Relaxed structures: Pm-3n Nb3Sn(111) on P-3m1 SrZn2As2(0001)

1 cell of Nb3Sn(111) on 3 of SrZn2As2(0001), with [1-10] along [1-100]; the film is strained by −2.7% and −2.7% in the plane and +2.9% along its normal. The learned potential PET-MAD placed the film on the substrate, for up to three pairs of terminations. DFT then relaxed up to 6 Å on each side of the interface, with the rest of the substrate held and the rest of the film rigid, and the same atoms of each slab alone.

The interface (24 As, 24 Nb, 8 Sn, 12 Sr and 24 Zn atoms), relaxed in r2SCAN+rVV10:
92
Lattice="0 7.2785 0 -6.3034 -3.6392 0 0 0 53.76" pbc="T T F"
Zn -4.203 -2.426 6.728
Zn -2.102 1.214 6.728
Zn -0.001 4.853 6.728
As -2.104 -1.214 7.076
As -4.205 2.425 7.076
As -0.003 2.425 7.076
Sr -4.202 0.004 9.182
Sr 0 0.004 9.182
Sr -2.101 3.643 9.182
As -4.202 -2.426 11.153
As -2.101 1.213 11.153
As 0 4.852 11.153
Zn -2.101 -1.213 11.873
Zn -4.202 2.426 11.873
Zn 0 2.426 11.873
Zn -4.202 -2.426 13.741
Zn -2.101 1.213 13.741
Zn 0 4.852 13.741
As -2.101 -1.213 14.461
As -4.202 2.426 14.461
As 0 2.426 14.461
Sr -4.202 0 16.43
Sr 0 0 16.43
Sr -2.101 3.639 16.43
As -4.202 -2.426 18.399
As -2.101 1.213 18.399
As 0 4.852 18.399
Zn -2.101 -1.213 19.12
Zn -4.202 2.426 19.12
Zn 0 2.426 19.12
Zn -4.202 -2.426 20.988
Zn -2.101 1.213 20.988
Zn 0 4.852 20.988
As -2.101 -1.213 21.708
As -4.202 2.426 21.708
As 0 2.426 21.708
Sr -4.202 0 23.677
Sr 0 0 23.677
Sr -2.101 3.639 23.677
As -4.202 -2.426 25.646
As -2.101 1.213 25.646
As 0 4.852 25.646
Zn -2.101 -1.213 26.366
Zn -4.202 2.426 26.366
Zn 0 2.426 26.366
Zn -4.202 -2.426 28.235
Zn -2.101 1.213 28.235
Zn 0 4.852 28.235
As -4.202 2.428 28.948
As -0.003 2.425 28.947
As -2.1 6.063 28.948
Sr -4.205 -0.002 30.894
Sr -0.002 -0.002 30.908
Sr -2.103 3.637 30.915
As -4.204 -2.364 32.853
As -6.251 1.176 32.853
As -2.165 1.179 32.853
Zn -0.198 2.111 33.937
Zn -4.375 2.742 33.933
Zn -1.744 6.045 33.936
Nb -4.086 -1.752 35.363
Nb -5.78 0.76 35.361
Nb -2.759 0.973 35.361
Sn -2.108 3.632 36.208
Nb -6.295 -1.881 36.836
Nb -1.539 -0.876 36.835
Nb -4.793 2.742 36.83
Sn -4.207 -0.004 37.694
Nb -2.096 1.831 38.462
Nb -3.671 4.523 38.466
Nb -0.552 4.541 38.46
Sn -0.005 7.271 39.233
Nb -5.767 -0.899 40.015
Nb -2.655 -0.91 40.017
Nb -4.203 1.792 40.024
Sn -2.106 3.631 40.802
Nb -1.549 0.885 41.587
Nb -4.762 4.523 41.586
Nb -0.005 5.485 41.587
Sn -4.207 -0.01 42.371
Nb -3.647 2.718 43.181
Nb -0.548 2.751 43.182
Nb -2.122 5.419 43.18
Sn -0.003 7.271 43.837
Nb -4.279 -1.813 44.744
Nb -2.606 0.83 44.745
Nb -5.736 0.96 44.743
Sn -2.106 3.629 45.514
Nb -0.082 1.691 46.173
Nb -4.796 2.85 46.174
Nb -1.439 6.353 46.169
Sn -4.208 -0.004 47.09

The strained slab of Pm-3n Nb3Sn(111) alone (24 Nb and 8 Sn atoms), relaxed in r2SCAN+rVV10:
32
Lattice="0 7.2785 0 -6.3034 -3.6392 0 0 0 25.6" pbc="T T F"
Nb -4.054 -1.635 7.006
Nb -5.691 0.665 7.002
Nb -2.878 0.932 7.003
Sn -2.106 3.627 7.505
Nb -6.225 -1.841 8.388
Nb -1.611 -0.836 8.381
Nb -4.788 2.647 8.385
Sn -4.208 -0.01 9.344
Nb -2.113 1.833 9.896
Nb -3.66 4.53 9.891
Nb -0.554 4.516 9.894
Sn -0.007 7.265 10.738
Nb -5.797 -0.912 11.543
Nb -2.636 -0.937 11.549
Nb -4.198 1.815 11.553
Sn -2.111 3.626 12.296
Nb -1.554 0.88 13.081
Nb -4.768 4.518 13.08
Nb -0.011 5.48 13.081
Sn -4.212 -0.015 13.866
Nb -3.652 2.713 14.675
Nb -0.554 2.747 14.677
Nb -2.127 5.415 14.674
Sn -0.008 7.266 15.331
Nb -4.284 -1.818 16.238
Nb -2.611 0.825 16.239
Nb -5.742 0.955 16.237
Sn -2.111 3.624 17.008
Nb -0.087 1.686 17.667
Nb -4.801 2.846 17.668
Nb -1.444 6.348 17.663
Sn -4.213 -0.009 18.584

The interface (24 As, 24 Nb, 8 Sn, 12 Sr and 24 Zn atoms), relaxed in r2SCAN+rVV10:
92
Lattice="0 7.2785 0 -6.3034 -3.6392 0 0 0 53.76" pbc="T T F"
Zn -4.203 -2.426 7.132
Zn -2.102 1.214 7.132
Zn -0.001 4.853 7.132
As -2.104 -1.214 7.48
As -4.205 2.425 7.48
As -0.003 2.425 7.48
Sr -4.202 0.004 9.586
Sr 0 0.004 9.586
Sr -2.101 3.643 9.586
As -4.202 -2.426 11.557
As -2.101 1.213 11.557
As 0 4.852 11.557
Zn -2.101 -1.213 12.277
Zn -4.202 2.426 12.277
Zn 0 2.426 12.277
Zn -4.202 -2.426 14.146
Zn -2.101 1.213 14.146
Zn 0 4.852 14.146
As -2.101 -1.213 14.866
As -4.202 2.426 14.866
As 0 2.426 14.866
Sr -4.202 0 16.835
Sr 0 0 16.835
Sr -2.101 3.639 16.835
As -4.202 -2.426 18.804
As -2.101 1.213 18.804
As 0 4.852 18.804
Zn -2.101 -1.213 19.524
Zn -4.202 2.426 19.524
Zn 0 2.426 19.524
Zn -4.202 -2.426 21.392
Zn -2.101 1.213 21.392
Zn 0 4.852 21.392
As -2.101 -1.213 22.113
As -4.202 2.426 22.113
As 0 2.426 22.113
Sr -4.202 0 24.082
Sr 0 0 24.082
Sr -2.101 3.639 24.082
As -4.202 -2.426 26.051
As -2.101 1.213 26.051
As 0 4.852 26.051
Zn -2.101 -1.213 26.771
Zn -4.202 2.426 26.771
Zn 0 2.426 26.771
Zn -4.202 -2.426 28.639
Zn -2.101 1.213 28.639
Zn 0 4.852 28.639
As -2.105 -1.215 29.354
As -4.199 2.423 29.354
As 0.001 2.43 29.354
Sr -4.202 -0.002 31.323
Sr -2.102 3.638 31.33
Sr 0.001 7.278 31.283
As -2.05 1.203 33.283
As -4.234 4.808 33.287
As -0.02 4.9 33.284
Zn -6.26 -1.25 34.095
Zn -2.085 -1.159 34.094
Zn -4.255 2.402 34.096
Sn -4.194 -0.011 35.485
Nb -2.005 1.973 35.887
Nb -3.584 4.378 35.888
Nb -0.692 4.555 35.891
Sn -6.296 3.638 36.739
Nb -2.629 -0.991 37.553
Nb -5.831 -0.867 37.554
Nb -4.125 1.841 37.552
Sn -2.095 3.634 38.359
Nb -1.57 0.901 39.046
Nb -6.296 1.82 39.049
Nb -4.724 4.543 39.049
Sn -4.196 -0.005 39.862
Nb -3.684 2.742 40.64
Nb -0.528 2.705 40.639
Nb -2.07 5.457 40.642
Sn -6.298 3.636 41.427
Nb -4.198 -1.816 42.171
Nb -5.766 0.904 42.174
Nb -2.627 0.902 42.17
Sn -2.096 3.633 42.981
Nb -0.028 1.767 43.831
Nb -4.747 2.778 43.835
Nb -1.512 6.356 43.829
Sn -4.194 -0.005 44.36
Nb -2.175 1.829 45.357
Nb -0.49 4.47 45.355
Nb -3.623 4.605 45.356
Sn -6.302 3.636 46.272
Nb -5.575 -0.882 46.708
Nb -2.748 -0.761 46.711
Nb -4.274 1.63 46.707

The strained slab of Pm-3n Nb3Sn(111) alone (24 Nb and 8 Sn atoms), relaxed in r2SCAN+rVV10:
32
Lattice="0 7.2785 0 -6.3034 -3.6392 0 0 0 25.6" pbc="T T F"
Sn -4.203 -0.007 7.104
Nb -3.614 4.375 7.94
Nb -0.7 4.563 7.935
Nb -1.984 1.934 7.953
Sn -6.3 3.625 8.59
Nb -2.66 -1.002 9.376
Nb -5.827 -0.844 9.376
Nb -4.115 1.827 9.374
Sn -2.099 3.634 10.294
Nb -4.738 -2.736 10.913
Nb -1.573 0.894 10.911
Nb -6.29 1.816 10.918
Sn -4.199 -0.009 11.735
Nb -3.687 2.735 12.525
Nb -0.524 2.704 12.525
Nb -2.079 5.459 12.525
Sn -6.3 3.632 13.299
Nb -4.2 -1.82 14.043
Nb -5.768 0.9 14.047
Nb -2.629 0.898 14.042
Sn -2.099 3.629 14.854
Nb -0.03 1.764 15.703
Nb -4.75 2.774 15.707
Nb -1.514 6.353 15.701
Sn -4.196 -0.009 16.232
Nb -2.177 1.825 17.229
Nb -0.492 4.466 17.227
Nb -3.626 4.601 17.229
Sn -0.001 7.271 18.144
Nb -5.577 -0.886 18.581
Nb -2.751 -0.765 18.583
Nb -4.276 1.626 18.58
